Relaxed structures: Fd-3m Bi2Ir2O7(110) on P-4m2 InGaAs2(100) [zincblende (110)]

1 cell of Bi2Ir2O7(110) on 3 of InGaAs2(100), with [1-10] along [011]; the film is strained by −0.4% and −1.9% in the plane and +1.1% along its normal. The learned potential PET-MAD placed the film on the substrate, for up to three pairs of terminations. DFT then relaxed up to 6 Å on each side of the interface, with the rest of the substrate held and the rest of the film rigid, and the same atoms of each slab alone.

The interface (36 As, 16 Bi, 18 Ga, 18 In, 16 Ir and 56 O atoms), relaxed in r2SCAN+rVV10:
160
Lattice="4.1287 5.929 0 -8.2574 5.929 0 0 0 51.2" pbc="T T F"
As -0.004 1.472 6.616
As -4.133 7.401 6.616
As -0.004 7.401 6.616
Ga -2.068 2.571 7.384
Ga -6.197 8.5 7.384
Ga -2.068 8.5 7.384
In 0.001 0.029 8.85
In -4.128 5.958 8.85
In 0.001 5.958 8.85
As -2.065 4.346 9.045
As 2.063 4.346 9.045
As -2.065 10.274 9.045
As 0.002 1.565 11.021
As -4.127 7.494 11.021
As 0.002 7.494 11.021
Ga -2.063 2.944 11.087
Ga -6.191 8.873 11.087
Ga -2.063 8.873 11.087
In 0 0 13.122
As -2.064 4.327 13.122
As 2.064 4.327 13.122
In -4.129 5.929 13.122
In 0 5.929 13.122
As -2.064 10.256 13.122
As 0 1.602 15.187
Ga -2.064 2.965 15.187
Ga 2.064 2.965 15.187
As -4.129 7.531 15.187
As 0 7.531 15.187
Ga -2.064 8.893 15.187
In 0 0 17.251
As -2.064 4.327 17.251
As 2.064 4.327 17.251
In -4.129 5.929 17.251
In 0 5.929 17.251
As -2.064 10.256 17.251
As 0 1.602 19.315
Ga -2.064 2.965 19.315
Ga 2.064 2.965 19.315
As -4.129 7.531 19.315
As 0 7.531 19.315
Ga -2.064 8.893 19.315
In 0 0 21.38
As -2.064 4.327 21.38
As 2.064 4.327 21.38
In -4.129 5.929 21.38
In 0 5.929 21.38
As -2.064 10.256 21.38
As 0 1.602 23.444
Ga -2.064 2.965 23.444
Ga 2.064 2.965 23.444
As -4.129 7.531 23.444
As 0 7.531 23.444
Ga -2.064 8.893 23.444
As -2.08 4.364 25.367
As 2.011 4.409 25.458
In -4.158 5.906 25.495
In -4.094 11.83 25.531
In -0.069 6.015 25.56
As -2.047 10.193 25.646
Ga -2.099 2.978 27.345
As 0.018 1.722 27.521
As -4.042 7.579 27.499
Ga -6.02 8.977 27.464
As 0.071 7.47 27.741
Ga -1.986 8.905 27.874
As -2.446 4.788 28.84
In 0.033 5.255 29.3
In -0.982 0.798 29.712
As 2.167 3.87 29.784
In -4.65 6.711 29.865
As -6.348 4.573 30.033
O 1.689 7.636 30.927
O -2.914 6.602 31.209
O -5.011 4.332 31.391
Ir -4.201 10.731 31.389
O 0.225 1.014 31.474
O -0.248 5.403 31.53
Ir -6.253 8.023 31.474
Bi -2.433 4.574 31.612
Bi -0.368 7.671 31.567
O -4.463 8.806 31.669
O 2.64 5.397 32.921
Bi -1.26 1.788 33.038
O 0.93 2.98 33.069
O -5.602 6.88 33.055
O -3.198 10.481 33.084
Bi -3.331 7.682 33.229
Ir -5.45 4.912 33.347
Ir 0.716 4.915 33.334
O 0.499 6.903 33.563
O -1.009 8.899 33.62
O -1.127 4.471 33.721
O -3.538 5.372 33.668
O -0.383 1.199 34.967
O -4.355 8.547 35.009
O 1.451 4.478 35.137
Bi -6.484 7.89 35.085
Ir -0.259 7.9 35.15
Bi -4.416 10.829 35.098
O -2.701 2.967 35.19
Ir -2.325 4.907 35.185
O -6.056 5.417 35.17
O -1.94 6.854 35.194
O -1.129 4.438 36.661
O -3.526 5.41 36.658
O 0.577 6.887 36.657
O -1.104 8.884 36.655
Bi -1.299 1.968 36.976
Ir -5.422 4.92 36.978
Ir 0.769 4.923 36.98
Bi -3.351 7.877 36.977
O 0.961 2.959 37.302
O 2.664 5.408 37.303
O -5.615 6.882 37.301
O -3.193 10.367 37.299
O 0.09 0.953 38.821
O -2.297 2.698 38.825
O -4.765 4.441 38.822
Bi -2.326 4.92 38.834
O 0.116 5.402 38.822
O -2.355 7.142 38.826
Ir -6.454 7.886 38.82
Bi -0.262 7.884 38.828
O -4.736 8.887 38.822
Ir -4.392 10.851 38.821
O 0.922 2.965 40.267
O 2.652 5.45 40.274
O -5.576 6.881 40.272
O -3.178 10.326 40.276
Ir -5.433 4.925 40.627
Ir 0.783 4.92 40.627
Bi -1.199 1.897 40.669
Bi -3.453 7.95 40.67
O -1.115 4.43 40.958
O -3.54 5.413 40.957
O 0.593 6.878 40.956
O -1.115 8.894 40.953
O 1.46 4.429 42.443
O -6.113 5.424 42.44
Ir -0.262 7.887 42.443
O -2.651 2.939 42.539
Ir -2.327 4.92 42.451
O -2.002 6.898 42.538
O -0.419 1.308 42.811
O -4.235 8.527 42.819
Bi -6.457 7.886 42.906
Bi -4.392 10.85 42.89
O -1.105 4.45 43.892
O -3.557 5.4 43.88
O 0.562 6.866 43.891
O -1.114 8.91 43.87
Ir -5.415 4.911 44.136
Ir 0.752 4.937 44.134
Bi -1.549 2.113 44.401
Bi -3.104 7.711 44.399
O 0.863 3.031 44.562
O 2.57 5.494 44.568
O -5.528 6.81 44.569
O -3.098 10.292 44.575

The strained slab of Fd-3m Bi2Ir2O7(110) alone (16 Bi, 16 Ir and 56 O atoms), relaxed in r2SCAN+rVV10:
88
Lattice="4.1287 5.929 0 -8.2574 5.929 0 0 0 26.88" pbc="T T F"
Bi -0.196 7.54 6.819
O -2.327 2.627 6.941
Bi -2.623 4.846 6.879
O -2.372 7.089 6.949
O -4.752 4.557 6.963
O 0.256 5.448 6.951
O 0.141 0.931 7.123
O -4.765 8.927 7.106
Ir -6.429 7.87 7.196
Ir -4.403 10.858 7.206
O 0.942 2.972 8.559
O 2.649 5.48 8.596
O -5.533 6.875 8.579
O -3.167 10.339 8.576
Bi -1.325 2.042 8.698
Bi -3.244 7.879 8.696
Ir -5.401 4.914 8.788
Ir 0.773 4.944 8.786
O -1.144 4.468 9.043
O -3.48 5.35 9.052
O 0.522 6.91 9.052
O -1.065 8.871 9.061
O -0.274 1.221 10.625
O -2.675 2.963 10.626
Ir -2.308 4.916 10.61
O -1.963 6.878 10.617
Ir -0.261 7.893 10.61
O -4.341 8.638 10.622
O 1.41 4.419 10.666
O -6.087 5.376 10.668
Bi -6.44 7.898 10.754
Bi -4.37 10.857 10.766
O -1.12 4.436 12.156
O -3.517 5.408 12.153
O 0.586 6.885 12.152
O -1.095 8.882 12.15
Bi -1.29 1.966 12.471
Ir -5.413 4.918 12.474
Ir 0.778 4.921 12.475
Bi -3.342 7.875 12.472
O 0.97 2.957 12.797
O 2.673 5.406 12.798
O -5.606 6.88 12.796
O -3.184 10.365 12.795
O 0.099 0.951 14.316
O -2.288 2.696 14.32
O -4.756 4.439 14.317
Bi -2.317 4.918 14.33
O 0.125 5.4 14.317
O -2.346 7.14 14.321
Ir -6.445 7.884 14.316
Bi -0.253 7.882 14.323
O -4.727 8.885 14.317
Ir -4.383 10.849 14.316
O 0.931 2.963 15.762
O 2.661 5.448 15.769
O -5.567 6.879 15.767
O -3.168 10.324 15.772
Ir -5.424 4.923 16.122
Ir 0.792 4.918 16.123
Bi -1.19 1.894 16.165
Bi -3.444 7.947 16.166
O -1.106 8.892 16.448
O -1.106 4.428 16.453
O -3.531 5.411 16.453
O 0.602 6.876 16.452
O 1.469 4.427 17.938
Ir -2.318 4.918 17.947
O -6.104 5.421 17.935
Ir -0.253 7.885 17.939
O -2.642 2.937 18.034
O -1.992 6.896 18.033
O -0.41 1.306 18.306
O -4.226 8.525 18.314
Bi -6.448 7.884 18.401
Bi -4.383 10.848 18.385
O -1.096 4.448 19.387
O -3.548 5.398 19.376
O 0.571 6.864 19.386
O -1.105 8.908 19.366
Ir -5.406 4.909 19.631
Ir 0.762 4.935 19.63
Bi -1.54 2.111 19.896
Bi -3.095 7.709 19.894
O 0.872 3.029 20.057
O 2.58 5.492 20.063
O -5.519 6.808 20.064
O -3.088 10.29 20.07

The interface (36 As, 16 Bi, 18 Ga, 18 In, 16 Ir and 56 O atoms), relaxed in r2SCAN+rVV10:
160
Lattice="4.1287 5.929 0 -8.2574 5.929 0 0 0 51.2" pbc="T T F"
As -2.07 4.101 6.617
As 2.058 4.101 6.617
As -2.07 10.031 6.617
In -4.135 5.509 7.255
In -0.006 5.509 7.255
In -4.135 11.438 7.255
Ga -2.063 2.978 8.817
Ga 2.066 2.978 8.817
Ga -2.063 8.907 8.817
As 0 1.605 8.864
As -4.128 7.534 8.864
As 0 7.534 8.864
As -2.064 4.307 10.933
As 2.065 4.307 10.933
As -2.064 10.236 10.933
In -4.128 5.923 10.956
In 0.001 5.923 10.956
In -4.128 11.852 10.956
As 0 1.602 13.005
Ga -2.064 2.965 13.005
Ga 2.064 2.965 13.005
As -4.129 7.531 13.005
As 0 7.531 13.005
Ga -2.064 8.893 13.005
In 0 0 15.069
As -2.064 4.327 15.069
As 2.064 4.327 15.069
In -4.129 5.929 15.069
In 0 5.929 15.069
As -2.064 10.256 15.069
As 0 1.602 17.134
Ga -2.064 2.965 17.134
Ga 2.064 2.965 17.134
As -4.129 7.531 17.134
As 0 7.531 17.134
Ga -2.064 8.893 17.134
In 0 0 19.198
As -2.064 4.327 19.198
As 2.064 4.327 19.198
In -4.129 5.929 19.198
In 0 5.929 19.198
As -2.064 10.256 19.198
As 0 1.602 21.262
Ga -2.064 2.965 21.262
Ga 2.064 2.965 21.262
As -4.129 7.531 21.262
As 0 7.531 21.262
Ga -2.064 8.893 21.262
In 0 0 23.327
As -2.064 4.327 23.327
As 2.064 4.327 23.327
In -4.129 5.929 23.327
In 0 5.929 23.327
As -2.064 10.256 23.327
Ga -2.073 2.844 25.282
As -4.126 7.616 25.303
As 0.033 1.565 25.446
Ga 2.06 3.007 25.421
As -0.044 7.484 25.424
Ga -2.056 8.961 25.462
As -2.156 4.254 27.239
In -4.156 5.898 27.214
In -0.036 5.729 27.384
As 2.148 4.324 27.527
As -2.136 10.36 27.596
In -0.125 0.228 27.726
Ga -2.444 3.041 29.281
As -3.878 7.507 29.268
As 0.011 7.174 29.497
Ga -1.695 8.825 29.531
Ga -6.154 8.792 29.572
As 0.095 1.697 29.89
O -3.778 6.171 30.463
O -1.403 9.542 31.318
Ir -1.491 2.938 31.414
Bi -5.889 5.867 31.527
O -6.026 9.091 31.456
O -3.741 10.868 31.531
O -1.112 4.905 31.592
Ir 0.512 6.064 31.573
O 2.189 6.955 31.576
Bi -3.859 8.839 31.919
O -2.856 3.554 32.851
Bi -2.617 5.827 32.879
O -0.513 7.023 32.957
O -0.423 2.601 33.155
O 1.251 5.112 33.193
Bi 3.532 6.075 33.244
Ir -0.628 9.001 33.249
Ir 1.43 3.154 33.391
O -4.992 5.045 33.547
O -6.529 7.096 33.574
O -2.504 8.612 33.7
O -4.921 9.563 33.72
O -1.841 5.356 34.852
Bi -1.667 3.11 35.127
Ir -5.755 6.083 35.137
O 2.446 6.788 35.112
O 0.042 8.551 35.093
O -3.331 11.002 35.138
O 0.766 3.551 35.202
Bi 0.354 6.074 35.165
O -4.076 7.103 35.234
Ir -3.697 9.046 35.206
O -4.928 5.067 36.658
O -6.609 7.064 36.655
O -2.505 8.548 36.661
O -4.902 9.52 36.658
Ir 1.459 3.101 36.979
Bi -2.675 6.078 36.976
Bi 3.53 6.058 36.977
Ir -0.607 9.033 36.98
O -0.441 2.619 37.3
O -2.841 3.589 37.304
O 1.266 5.063 37.301
O -0.415 7.069 37.302
Ir -1.64 3.103 38.821
O -1.287 5.063 38.822
Bi -5.767 6.065 38.828
Ir 0.427 6.066 38.821
O -3.673 6.808 38.825
O 2.145 7.067 38.822
O -6.141 8.55 38.822
Bi -3.702 9.03 38.835
O -1.26 9.512 38.822
O -3.731 11.251 38.826
O -0.425 2.577 40.277
O -2.853 3.631 40.275
O 1.305 5.062 40.272
O -0.454 7.075 40.267
Ir 1.448 3.106 40.627
Ir -0.593 9.029 40.628
Bi -2.575 6.006 40.67
Bi 3.428 6.13 40.671
O -4.912 5.058 40.957
O -6.62 7.075 40.953
O -2.491 8.539 40.959
O -4.916 9.523 40.958
O 0.768 3.604 42.441
Ir -5.767 6.067 42.444
O 0.084 8.538 42.443
O -4.027 7.048 42.539
Ir -3.703 9.03 42.452
O -3.378 11.008 42.538
O -1.796 5.418 42.812
O 2.646 6.708 42.819
Bi -1.64 3.101 42.89
Bi 0.424 6.067 42.906
O -4.943 5.046 43.891
O -6.619 7.09 43.871
O -2.481 8.56 43.892
O -4.934 9.509 43.881
Ir 1.466 3.091 44.136
Ir -0.624 9.047 44.135
Bi 3.777 5.891 44.399
Bi -2.925 6.223 44.401
O -0.345 2.544 44.575
O -2.934 3.674 44.568
O 1.353 4.991 44.57
O -0.513 7.141 44.562

The interface (36 As, 16 Bi, 18 Ga, 18 In, 16 Ir and 56 O atoms), relaxed in r2SCAN+rVV10:
160
Lattice="4.1287 5.929 0 -8.2574 5.929 0 0 0 51.2" pbc="T T F"
As -2.07 4.101 6.55
As 2.058 4.101 6.55
As -2.07 10.031 6.55
In -4.135 5.509 7.189
In -0.006 5.509 7.189
In -4.135 11.438 7.189
As 0 1.605 8.797
Ga -2.063 2.978 8.75
Ga 2.066 2.978 8.75
As -4.128 7.534 8.797
As 0 7.534 8.797
Ga -2.063 8.907 8.75
As -2.064 4.307 10.866
As 2.065 4.307 10.866
In -4.128 5.923 10.889
In 0.001 5.923 10.889
As -2.064 10.236 10.866
In -4.128 11.852 10.889
As 0 1.602 12.938
Ga -2.064 2.965 12.938
Ga 2.064 2.965 12.938
As -4.129 7.531 12.938
As 0 7.531 12.938
Ga -2.064 8.893 12.938
In 0 0 15.003
As -2.064 4.327 15.003
As 2.064 4.327 15.003
In -4.129 5.929 15.003
In 0 5.929 15.003
As -2.064 10.256 15.003
As 0 1.602 17.067
Ga -2.064 2.965 17.067
Ga 2.064 2.965 17.067
As -4.129 7.531 17.067
As 0 7.531 17.067
Ga -2.064 8.893 17.067
In 0 0 19.131
As -2.064 4.327 19.131
As 2.064 4.327 19.131
In -4.129 5.929 19.131
In 0 5.929 19.131
As -2.064 10.256 19.131
As 0 1.602 21.196
Ga -2.064 2.965 21.196
Ga 2.064 2.965 21.196
As -4.129 7.531 21.196
As 0 7.531 21.196
Ga -2.064 8.893 21.196
In 0 0 23.26
As -2.064 4.327 23.26
As 2.064 4.327 23.26
In -4.129 5.929 23.26
In 0 5.929 23.26
As -2.064 10.256 23.26
Ga -2.073 2.847 25.208
Ga 2.048 3.002 25.345
As -4.127 7.593 25.304
Ga -2.045 8.917 25.325
As 0.012 1.564 25.365
As -0.027 7.453 25.385
As -2.147 4.26 27.188
As -6.228 4.514 27.291
In -4.077 5.938 27.291
In -0.019 5.743 27.419
In -0.102 0.085 27.549
As 2.123 4.255 27.477
Ga -2.367 2.751 29.059
As -3.783 7.542 29.344
Ga -1.882 9.077 29.253
As -0.159 1.913 29.438
Ga -6.039 8.462 29.383
As -0.2 7.312 29.501
O -3.376 6.881 30.988
O -1.667 9.486 31.079
O -5.993 8.138 31.242
O -3.675 11.5 31.342
Bi -3.243 4.366 31.613
Bi 2.244 4.936 31.598
Ir 0.37 1.629 31.739
Ir -1.45 7.494 31.652
O -1.461 1.093 32.223
O 0.371 3.569 32.234
O -1.459 5.575 32.187
O 0.22 8.229 32.324
Bi -2.657 10.529 32.983
O -4.503 5.272 33.067
O -4.882 9.891 33.181
Bi -4.758 7.583 33.269
O -2.36 8.003 33.414
O -7.089 7.044 33.541
O -2.279 3.605 33.554
Ir -0.555 4.579 33.601
O 1.147 5.6 33.553
Ir 1.474 7.575 33.638
O -1.46 5.606 35.033
O -1.422 1.091 35.064
O 0.311 3.588 35.063
O 0.262 8.096 35.084
Bi -3.8 4.645 35.275
Bi 2.613 4.576 35.284
Ir -1.649 7.575 35.317
Ir 0.475 1.612 35.353
O -7.611 5.59 35.639
O -3.559 7.1 35.586
O -5.883 8.02 35.597
O -1.827 9.531 35.637
O -0.22 2.12 37.138
O -2.691 3.86 37.142
Bi -0.597 4.602 37.144
O 1.496 5.345 37.141
O -5.071 5.605 37.138
O -0.972 7.087 37.137
Ir -4.728 7.569 37.137
O -4.374 9.529 37.137
Ir -2.66 10.533 37.136
Bi 1.468 7.567 37.15
O -7.633 5.601 38.654
O -3.529 7.085 38.66
O -5.925 8.057 38.657
O -1.822 9.534 38.656
Ir 0.436 1.638 38.977
Bi -3.698 4.615 38.975
Bi 2.507 4.595 38.976
Ir -1.631 7.57 38.979
O -1.464 1.156 39.298
O 0.243 3.6 39.3
O -1.438 5.606 39.3
O 0.265 8.055 39.302
Bi -4.728 7.565 40.741
Bi -2.662 10.528 40.739
O -2.29 3.585 40.816
Ir -0.596 4.604 40.813
O 1.102 5.617 40.824
O -7.17 7.09 40.815
Ir 1.467 7.568 40.814
O -2.279 8.044 40.816
O -4.68 5.324 40.856
O -4.777 9.802 40.856
O -1.494 1.18 42.378
O 0.206 3.631 42.371
O -1.405 5.576 42.368
O 0.298 8.026 42.372
Ir 0.409 1.668 42.701
Ir -1.6 7.541 42.699
Bi -3.671 4.583 42.835
Bi 2.478 4.629 42.836
O -7.694 5.626 42.974
O -3.492 7.017 42.963
O -5.96 8.122 42.961
O -1.751 9.511 42.974
Ir -4.728 7.567 44.344
O -0.266 2.177 44.448
Bi -0.6 4.566 44.441
O -5.129 5.645 44.449
O -0.911 7.048 44.445
Bi 1.438 7.552 44.438
Ir -2.66 10.529 44.351
O -4.319 9.486 44.466
O -2.739 3.872 44.644
O 1.522 5.299 44.648

The strained slab of Fd-3m Bi2Ir2O7(110) alone (16 Bi, 16 Ir and 56 O atoms), relaxed in r2SCAN+rVV10:
88
Lattice="4.1287 5.929 0 -8.2574 5.929 0 0 0 26.88" pbc="T T F"
O -7.785 5.659 6.845
O -3.414 6.94 6.835
O -6.014 8.027 6.811
O -1.803 9.429 6.819
Bi -3.373 4.531 6.98
Bi 2.324 4.876 6.982
Ir 0.404 1.668 7.304
Ir -1.58 7.539 7.304
O -1.469 1.192 7.491
O 0.273 3.583 7.525
O -1.395 5.602 7.513
O 0.254 8.062 7.51
Bi -4.742 7.55 8.449
Bi -2.661 10.499 8.443
O -4.581 5.225 8.594
O -4.894 9.861 8.589
O -2.318 3.63 8.878
O 1.158 5.6 8.876
Ir -0.568 4.589 8.958
O -7.127 7.05 8.97
Ir 1.458 7.582 8.953
O -2.332 8.047 8.969
O -1.443 1.15 10.442
O -1.438 5.607 10.44
O 0.287 3.589 10.451
O 0.254 8.075 10.452
Bi 2.595 4.542 10.701
Bi -3.773 4.653 10.701
Ir 0.462 1.623 10.771
Ir -1.643 7.571 10.771
O -7.649 5.601 11.108
O -3.516 7.05 11.099
O -5.917 8.063 11.088
O -1.8 9.525 11.099
O -0.214 2.113 12.566
O -2.685 3.852 12.57
Bi -0.591 4.595 12.572
O 1.502 5.338 12.569
O -5.065 5.597 12.566
O -0.966 7.08 12.566
Ir -4.722 7.562 12.565
Bi 1.474 7.559 12.579
O -4.368 9.522 12.565
Ir -2.654 10.525 12.565
O -7.627 5.594 14.082
O -3.523 7.078 14.088
O -5.919 8.05 14.085
O -1.816 9.526 14.084
Ir 0.442 1.631 14.406
Bi -3.692 4.608 14.403
Bi 2.513 4.588 14.404
Ir -1.625 7.563 14.407
O -1.458 1.149 14.726
O 0.249 3.592 14.728
O -1.432 5.599 14.729
O 0.271 8.048 14.73
O -2.284 3.578 16.245
Ir -0.59 4.597 16.242
O -7.164 7.082 16.243
Bi -4.722 7.558 16.17
Ir 1.473 7.561 16.243
O -2.273 8.037 16.244
Bi -2.656 10.52 16.167
O -4.674 5.317 16.284
O 1.108 5.61 16.252
O -4.771 9.795 16.284
O -1.488 1.173 17.807
O 0.212 3.624 17.8
O -1.399 5.569 17.797
O 0.304 8.019 17.8
Ir 0.415 1.661 18.129
Ir -1.594 7.534 18.127
Bi -3.665 4.575 18.264
Bi 2.484 4.622 18.264
O -7.688 5.619 18.403
O -3.486 7.01 18.391
O -5.954 8.114 18.389
O -1.745 9.504 18.403
Ir -4.722 7.56 19.772
Ir -2.654 10.521 19.78
O -0.26 2.17 19.877
Bi -0.594 4.559 19.87
O -5.123 5.638 19.878
O -0.905 7.04 19.873
Bi 1.444 7.545 19.866
O -4.313 9.479 19.894
O -2.733 3.865 20.073
O 1.528 5.292 20.076
